Relaxed point defects in Nb2C (P-3m1)

Each is one defect in a periodic cell, named by the atoms that it adds and removes. Nearby atoms may have rearranged, and its site needn't be the most stable one. Unless it was free, the lattice is the bulk crystal's, which may come from another functional.

One C vacancy (C17Nb36), relaxed in r2SCAN:
53
Lattice="-9.3998 0 0 4.6999 -8.1405 0 0 0 9.9658" pbc="T T T"
C -3.139 -5.437 0
C 0 -5.427 0.009
C 3.139 -5.437 0
C -1.561 -2.704 0
C 1.561 -2.704 0
C -6.278 0 0
C -3.122 0 0
Nb -1.58 -6.339 1.243
Nb 1.58 -6.339 1.243
Nb -6.267 -3.618 1.235
Nb -3.133 -3.618 1.235
Nb 0 -3.603 1.243
Nb -4.7 -0.904 1.235
Nb -4.7 -6.291 1.283
Nb -7.798 -0.925 1.283
Nb -1.602 -0.925 1.283
Nb -3.137 -7.238 3.739
Nb 0 -7.239 3.733
Nb 3.137 -7.238 3.739
Nb -4.7 -4.52 3.723
Nb -1.57 -4.521 3.733
Nb 1.57 -4.521 3.733
Nb -6.265 -1.81 3.723
Nb -3.135 -1.81 3.723
Nb 0 -1.805 3.739
C -3.135 -5.43 4.983
C 0 -5.427 4.975
C 3.135 -5.43 4.983
C -4.7 -2.713 4.99
C -1.565 -2.711 4.983
C 1.565 -2.711 4.983
C -6.269 0 4.983
C -3.13 0 4.983
C 0 0 4.983
Nb -4.7 -6.336 6.227
Nb -1.565 -6.33 6.242
Nb 1.565 -6.33 6.242
Nb -6.269 -3.62 6.233
Nb -3.13 -3.62 6.233
Nb 0 -3.62 6.242
Nb -7.837 -0.902 6.227
Nb -4.7 -0.901 6.233
Nb -1.563 -0.902 6.227
Nb -3.098 -7.216 8.683
Nb 0 -7.236 8.73
Nb 3.098 -7.216 8.683
Nb -4.7 -4.538 8.723
Nb -1.567 -4.522 8.73
Nb 1.567 -4.522 8.73
Nb -6.28 -1.801 8.723
Nb -3.12 -1.801 8.723
Nb 0 -1.85 8.683
C -4.7 -2.713 9.957
